Relaxed structures: I-42d SiO2(100) on Ia-3 Sc2O3(110)

2 cells of SiO2(100) on 1 of Sc2O3(110), with [011] along [1-1-1]; the film is strained by +0.7% and −4.7% in the plane and +1.3% along its normal. The learned potential PET-MAD placed the film on the substrate, for up to three pairs of terminations. DFT then relaxed up to 6 Å on each side of the interface, with the rest of the substrate held and the rest of the film rigid, and the same atoms of each slab alone.

The interface (136 O, 48 Sc and 32 Si atoms), relaxed in r2SCAN+rVV10:
216
Lattice="8.5228 0 0 -2.8409 8.0354 0 0 0 53.76" pbc="T T F"
O 5.066 3.939 6.718
O 7.678 1.97 6.799
O 2.603 6.439 6.933
O 3.161 1.71 6.951
Sc 1.154 2.233 6.972
Sc 7.046 3.997 7.141
Sc 1.405 8.003 7.154
O 0.702 4.106 7.28
Sc 4.493 5.791 7.307
O -1.932 6.009 7.301
Sc 4.391 2.844 8.312
O 0.416 7.025 8.547
O 5.226 0.878 8.605
O 0.933 1.186 8.627
Sc 1.641 5.304 8.621
Sc 7.297 1.265 8.704
O 6.461 3.25 8.908
O 3.645 4.728 8.85
O 4.749 7.262 8.865
Sc -1.66 7.117 8.954
O 0.826 4.019 10.111
Sc 4.036 0.143 10.248
O 3.503 2.229 10.185
O 6.346 5.679 10.395
Sc 1.421 2.01 10.486
Sc 4.25 6.023 10.47
O 2.167 6.352 10.51
O 7.85 1.783 10.71
Sc -1.213 3.865 10.709
O -0.802 8.019 10.78
Sc 1.623 4.879 11.932
O 4.864 0.724 12.022
O 4.864 7.308 12.017
O 3.78 4.787 12.09
Sc 4.059 2.727 12.181
Sc -1.623 6.744 12.181
O 1.902 2.818 12.339
O 6.095 3.15 12.27
O -0.413 5.013 12.344
Sc 6.9 1.148 12.429
O -0.671 7.935 13.598
O 1.902 5.987 13.672
Sc 4.059 6.17 13.672
O -0.413 2.155 13.846
Sc 4.261 0 13.92
Sc -1.421 4.018 13.92
O 6.095 5.88 13.994
O 6.353 0.101 14.242
Sc 1.623 1.865 14.168
O 3.78 2.048 14.169
Sc -1.218 6.888 15.412
O 6.095 3.023 15.496
O 3.78 5.217 15.501
O -0.413 4.885 15.57
Sc 7.305 1.291 15.66
O 1.902 3.248 15.75
Sc 1.623 5.309 15.66
O 0.818 0.727 15.824
O 0.818 7.311 15.818
Sc 4.059 3.157 15.908
O 3.659 8.032 17.078
Sc 6.9 4.161 17.151
O -2.17 6.255 17.151
O 3.512 1.679 17.326
Sc 1.421 2.009 17.4
Sc 4.261 6.027 17.4
O -0.671 2.338 17.473
O 2.17 5.798 17.648
Sc 1.623 7.892 17.648
O 4.864 4.021 17.722
Sc 7.305 0.861 18.891
O 0.939 0.77 19.049
O 2.023 3.291 18.976
O -0.818 4.742 18.981
Sc 4.059 2.727 19.139
Sc -1.623 6.744 19.139
O 0.413 7.168 19.229
O 5.269 0.995 19.303
O 4.743 6.836 19.298
Sc 1.218 5.165 19.388
O 7.584 1.969 20.631
Sc 1.218 2.152 20.631
O 5.01 3.917 20.557
O 2.428 6.173 20.805
Sc 4.261 0 20.879
Sc -1.421 4.018 20.879
O 3.254 1.862 20.953
Sc 4.464 5.883 21.127
O -1.902 6.066 21.127
O 0.671 4.119 21.201
O 0.954 1.168 22.445
Sc 4.468 2.871 22.369
O 0.402 7.038 22.448
O 5.273 0.871 22.498
Sc 7.298 1.275 22.59
Sc 1.638 5.314 22.59
O 3.664 4.747 22.747
O 4.746 7.258 22.703
O 6.52 3.302 22.785
Sc -1.636 7.162 22.849
O 0.911 3.958 24.003
Sc 4.085 0.148 24.102
O 3.486 2.205 24.081
Sc 1.443 1.968 24.318
O 6.322 5.713 24.3
Sc 4.219 5.957 24.38
O 2.171 6.357 24.385
O 7.887 1.709 24.547
Sc -1.152 3.904 24.621
O 2.046 0.005 24.738
O 3.677 4.6 25.71
Sc 1.657 4.859 25.737
O 5.044 0.764 25.77
Sc 4.284 2.728 26.023
O -0.249 5.204 26.042
Sc -1.486 6.648 26.007
O 6.247 3.131 26.101
Sc 6.853 1.235 26.18
O 4.74 7.188 26.163
O 1.523 2.729 26.316
Si 4.948 7.031 27.792
O 3.587 2.47 27.875
Si 2.048 2.844 27.855
O -2.023 6.763 27.946
O 1.835 4.506 28.136
O 7.442 0.616 28.219
O 3.96 6.034 28.571
O 1.153 1.97 28.878
Si 2.717 5.29 29.296
Si -0.187 1.296 29.453
O 1.872 6.513 29.987
O 7.459 2.511 30.068
O 3.211 4.032 30.215
O -2.664 8.001 30.311
O 3.984 1.206 30.445
O -1.787 5.212 30.452
Si 3.864 2.748 31.028
Si 6.836 3.683 31.036
Si -1.845 6.757 31.024
Si 1.198 7.676 30.953
O -0.324 7.23 31.228
O 5.354 3.204 31.427
O 2.051 7.661 32.335
O 2.952 2.659 32.368
O -0.76 3.691 32.364
O 5.873 6.653 32.428
O -0.336 1.167 32.969
O 2.519 5.184 32.978
Si -0.33 2.675 33.553
Si 2.516 3.676 33.553
Si 2.511 6.693 33.553
Si 5.357 7.694 33.553
O 1.092 3.176 34.117
O 3.933 7.194 34.117
O 7.161 2.719 34.79
O 3.548 3.631 34.789
O 1.479 6.737 34.79
O -2.134 7.649 34.789
O 3.937 1.167 35.465
O -1.745 5.185 35.465
Si 3.931 2.675 36.028
Si 6.777 3.676 36.028
Si -1.751 6.693 36.028
Si 1.095 7.694 36.028
O 5.354 3.176 36.592
O -0.328 7.194 36.592
O 2.9 2.719 37.265
O -0.713 3.631 37.264
O 5.74 6.737 37.265
O 2.128 7.649 37.264
O -0.325 1.167 37.94
O 2.516 5.185 37.94
Si -0.33 2.675 38.504
Si 2.516 3.676 38.504
Si 2.511 6.693 38.504
Si 5.357 7.694 38.504
O 1.092 3.176 39.067
O 3.933 7.194 39.067
O 7.161 2.719 39.741
O 3.548 3.631 39.739
O 1.479 6.737 39.741
O -2.134 7.649 39.739
O 3.937 1.167 40.416
O -1.745 5.185 40.416
Si 3.931 2.675 40.979
Si 6.777 3.676 40.979
Si -1.751 6.693 40.979
Si 1.095 7.694 40.979
O 5.354 3.176 41.543
O -0.328 7.194 41.543
O 2.898 2.723 42.222
O -0.703 3.619 42.212
O 5.739 6.741 42.222
O 2.138 7.637 42.212
O 8.074 1.154 42.974
O 2.392 5.172 42.974
Si -0.408 2.681 43.495
Si 2.454 3.647 43.459
Si 2.432 6.699 43.495
Si 5.295 7.665 43.459
O 1.065 3.091 44.041
O 3.906 7.109 44.041
O 3.608 3.63 44.643
O -2.074 7.648 44.643
O 6.997 2.858 44.651
O 1.316 6.876 44.651
O 3.861 1.209 45.6
Si 4.387 2.669 45.618
O -1.821 5.227 45.6
Si -1.295 6.687 45.618
Si 7.045 3.642 46.135
Si 1.363 7.659 46.135
O 5.461 3.224 46.604
O -0.22 7.241 46.604
O -0.278 3.504 47.048
O 2.563 7.522 47.048

The strained slab of I-42d SiO2(100) alone (64 O and 32 Si atoms), relaxed in r2SCAN+rVV10:
96
Lattice="8.5228 0 0 -2.8409 8.0354 0 0 0 33.6" pbc="T T F"
O 3.526 2.405 7.157
O -2.14 6.411 7.171
O 7.527 0.577 7.711
O 1.824 4.594 7.726
Si 2.339 3.022 7.857
Si 5.188 7.037 7.852
O 1.163 2.108 8.521
O 3.989 6.139 8.498
Si -0.193 1.353 8.878
Si 2.645 5.376 8.876
O 3.073 3.827 9.593
O -2.625 7.835 9.596
O 7.417 2.438 9.665
O 1.737 6.458 9.671
O 4.021 1.204 10.019
O -1.664 5.219 10.02
Si 3.873 2.73 10.576
Si 6.852 3.675 10.568
Si -1.811 6.744 10.575
Si 1.169 7.697 10.569
O 5.315 3.335 10.923
O -0.371 7.357 10.913
O 2.973 2.675 11.922
O -0.78 3.675 11.925
O 5.817 6.691 11.925
O 2.055 7.695 11.929
O -0.319 1.166 12.527
O 2.523 5.184 12.527
Si -0.326 2.675 13.109
Si 2.52 3.676 13.109
Si 2.515 6.693 13.109
Si 5.361 7.694 13.109
O 1.097 3.176 13.673
O 3.938 7.194 13.673
O 7.165 2.719 14.346
O 3.552 3.631 14.345
O 1.483 6.737 14.346
O -2.13 7.649 14.345
O 3.941 1.167 15.021
O -1.741 5.185 15.021
Si 3.935 2.675 15.584
Si 6.781 3.676 15.584
Si -1.746 6.693 15.584
Si 1.099 7.694 15.584
O 5.358 3.176 16.148
O -0.324 7.194 16.148
O 2.904 2.719 16.821
O -0.709 3.631 16.82
O 5.745 6.737 16.821
O 2.132 7.649 16.82
O -0.321 1.167 17.496
O 2.52 5.185 17.496
Si -0.326 2.675 18.06
Si 2.52 3.676 18.06
Si 2.515 6.693 18.06
Si 5.361 7.694 18.06
O 1.097 3.176 18.623
O 3.938 7.194 18.623
O 7.165 2.719 19.297
O 3.552 3.631 19.296
O 1.483 6.737 19.297
O -2.13 7.649 19.296
O 3.941 1.167 19.972
O -1.741 5.185 19.972
Si 3.935 2.675 20.535
Si 6.781 3.676 20.535
Si -1.746 6.693 20.535
Si 1.099 7.694 20.535
O 5.358 3.176 21.099
O -0.324 7.194 21.099
O 2.903 2.723 21.778
O -0.699 3.619 21.768
O 5.744 6.74 21.778
O 2.142 7.637 21.768
O 8.078 1.154 22.53
O 2.396 5.172 22.53
Si 2.458 3.647 23.015
Si 5.299 7.665 23.015
Si -0.404 2.681 23.051
Si 2.437 6.699 23.051
O 1.069 3.091 23.597
O 3.91 7.109 23.597
O 7.002 2.858 24.207
O 3.612 3.63 24.199
O 1.32 6.876 24.207
O -2.07 7.648 24.199
O 3.865 1.209 25.157
Si 4.391 2.669 25.174
O -1.817 5.227 25.157
Si -1.291 6.687 25.174
Si 7.049 3.641 25.691
Si 1.367 7.659 25.691
O 5.466 3.224 26.16
O -0.216 7.241 26.16
O -0.273 3.504 26.604
O 2.568 7.522 26.604

The interface (136 O, 48 Sc and 32 Si atoms), relaxed in r2SCAN+rVV10:
216
Lattice="8.5228 0 0 -2.8409 8.0354 0 0 0 53.76" pbc="T T F"
O 0.885 1.275 6.734
O 0.315 6.831 6.729
O 5.252 0.991 6.819
Sc 4.626 2.942 6.85
O 3.568 4.7 6.891
Sc 7.327 1.28 7.035
O 6.525 3.292 7.047
Sc 1.642 5.369 7.012
O 4.826 7.355 7.091
Sc -1.615 7.319 7.179
Sc 4.08 0.155 8.233
O 0.819 4.048 8.214
O 3.53 2.274 8.373
Sc 1.431 2.044 8.537
O 6.374 5.714 8.523
Sc 4.32 6.022 8.473
O 2.201 6.366 8.64
Sc -1.215 3.912 8.834
O 2.016 0.049 8.893
O -0.637 1.825 8.902
O 4.854 0.717 10.135
Sc 1.647 4.875 10.105
O 3.778 4.79 10.222
O 4.861 7.302 10.152
Sc 4.061 2.735 10.348
Sc -1.639 6.75 10.322
O 6.09 3.157 10.405
O 1.902 2.85 10.481
O -0.4 5.02 10.48
Sc 6.887 1.134 10.572
O -0.671 7.935 11.717
O 1.902 5.987 11.791
Sc 4.059 6.17 11.791
Sc 4.261 0 12.039
O -0.413 2.155 11.965
Sc -1.421 4.018 12.039
O 6.095 5.88 12.113
Sc 1.623 1.865 12.287
O 3.78 2.048 12.287
O 6.353 0.101 12.361
Sc -1.218 6.888 13.53
O 6.095 3.023 13.615
O 3.78 5.217 13.62
O -0.413 4.885 13.689
Sc 7.305 1.291 13.779
Sc 1.623 5.309 13.779
O 0.818 0.727 13.942
O 1.902 3.248 13.869
O 0.818 7.311 13.937
Sc 4.059 3.157 14.027
O 3.659 8.032 15.196
Sc 6.9 4.161 15.27
O -2.17 6.255 15.27
O 3.512 1.679 15.445
Sc 1.421 2.009 15.518
Sc 4.261 6.027 15.518
O -0.671 2.338 15.592
O 4.864 4.021 15.84
O 2.17 5.798 15.767
Sc 1.623 7.892 15.767
Sc 7.305 0.861 17.01
O 2.023 3.291 17.094
O -0.818 4.742 17.1
O 0.939 0.77 17.168
Sc 4.059 2.727 17.258
Sc -1.623 6.744 17.258
O 0.413 7.168 17.348
O 5.269 0.995 17.422
O 4.743 6.836 17.416
Sc 1.218 5.165 17.506
O 7.584 1.969 18.749
Sc 1.218 2.152 18.749
O 5.01 3.917 18.676
O 2.428 6.173 18.924
Sc 4.261 0 18.998
Sc -1.421 4.018 18.998
O 3.254 1.862 19.071
Sc 4.464 5.883 19.246
O -1.902 6.066 19.246
O 0.671 4.119 19.32
Sc 4.464 2.87 20.489
O 5.269 0.867 20.648
O 0.939 1.2 20.579
O 0.413 7.04 20.574
Sc 7.305 1.291 20.738
Sc 1.623 5.309 20.738
O 4.743 7.266 20.828
O 6.5 3.294 20.896
O 3.659 4.745 20.901
Sc -1.623 7.174 20.986
O 0.792 4.04 22.111
O 3.538 2.193 22.227
Sc 4.083 0.137 22.277
Sc 1.454 2.033 22.42
O 6.337 5.734 22.42
Sc 4.248 6.013 22.456
O 2.184 6.367 22.497
O 7.883 1.79 22.696
Sc -1.207 3.918 22.692
O 2.033 0.026 22.88
Sc 1.597 4.974 23.931
O 3.753 4.727 24.046
O 4.744 7.293 24.097
O 4.993 0.69 24.151
Sc 4.061 2.637 24.237
O 6.078 3.144 24.204
O 1.886 2.913 24.251
Sc -1.699 6.714 24.281
Sc 6.996 1.212 24.388
O -0.426 5.042 24.369
O 1.963 6.186 25.506
Sc 4.032 6.027 25.581
O -0.448 2.257 25.759
Sc 6.938 3.958 25.848
O 5.962 5.684 25.796
O 1.417 0.069 25.903
O 3.572 1.847 26.03
Sc 1.532 2.082 25.98
Sc 1.624 8.005 26.267
O 3.67 7.713 27.001
O 5.809 3.392 27.39
Si -1.191 7.865 27.515
O 0.3 7.35 27.682
O 4.121 5.403 27.971
O 1.551 1.463 28.058
Si 4.454 7.01 28.253
O -2.446 7.171 28.252
Si 4.826 3.973 28.476
O 3.656 2.904 28.867
Si 2.352 2.108 29.352
O 3.952 7.463 29.71
O 5.593 4.367 29.859
O 1.368 3.256 29.984
O 2.731 0.748 30.173
O 6.42 1.927 30.397
O 0.709 5.99 30.378
Si 6.374 0.403 30.924
Si 0.753 4.443 30.944
Si 6.307 3.438 30.964
Si 0.577 7.522 30.98
O -0.758 4.021 31.313
O 2.054 8.016 31.395
O 7.349 0.311 32.213
O 5.396 3.408 32.301
O 1.647 4.423 32.295
O -0.325 7.391 32.317
O 2.076 1.896 32.898
O 4.916 5.909 32.913
Si 2.079 0.387 33.478
Si 2.074 3.404 33.478
Si 4.92 4.405 33.478
Si 4.915 7.421 33.478
O 3.497 3.905 34.042
O -2.185 7.923 34.042
O 3.112 0.342 34.714
O 1.043 3.447 34.715
O 5.953 4.359 34.714
O 3.884 7.465 34.715
O 6.341 1.896 35.39
O 0.659 5.913 35.39
Si 6.341 0.387 35.953
Si 6.336 3.404 35.953
Si 0.659 4.405 35.953
Si 0.654 7.421 35.953
O -0.764 3.905 36.517
O 2.076 7.923 36.517
O 7.373 0.342 37.189
O 5.304 3.447 37.191
O 1.691 4.359 37.189
O -0.378 7.465 37.191
O 2.08 1.896 37.865
O 4.921 5.913 37.865
Si 2.079 0.387 38.429
Si 2.074 3.404 38.429
Si 4.92 4.405 38.429
Si 4.915 7.421 38.429
O 3.497 3.905 38.992
O -2.185 7.923 38.992
O 3.112 0.342 39.665
O 1.043 3.447 39.666
O 5.953 4.359 39.665
O 3.884 7.465 39.666
O 6.341 1.896 40.341
O 0.659 5.913 40.341
Si 6.341 0.387 40.904
Si 6.336 3.404 40.904
Si 0.659 4.405 40.904
Si 0.654 7.421 40.904
O -0.764 3.905 41.468
O 2.076 7.923 41.468
O 7.383 0.33 42.137
O 5.303 3.451 42.147
O 1.702 4.348 42.137
O -0.379 7.469 42.147
O 1.955 1.883 42.899
O 4.796 5.9 42.899
Si 2.017 0.358 43.384
Si 1.996 3.41 43.42
Si 4.858 4.375 43.384
Si 4.837 7.428 43.42
O 3.469 3.82 43.966
O -2.213 7.837 43.966
O 3.171 0.341 44.568
O 0.879 3.587 44.576
O 6.012 4.359 44.568
O 3.72 7.604 44.576
O 6.265 1.938 45.526
Si 6.792 3.397 45.543
O 0.583 5.955 45.526
Si 1.11 7.415 45.543
Si 6.608 0.352 46.06
Si 0.926 4.37 46.06
O -0.657 3.952 46.529
O 2.184 7.97 46.529
O 7.809 0.215 46.973
O 2.127 4.233 46.973
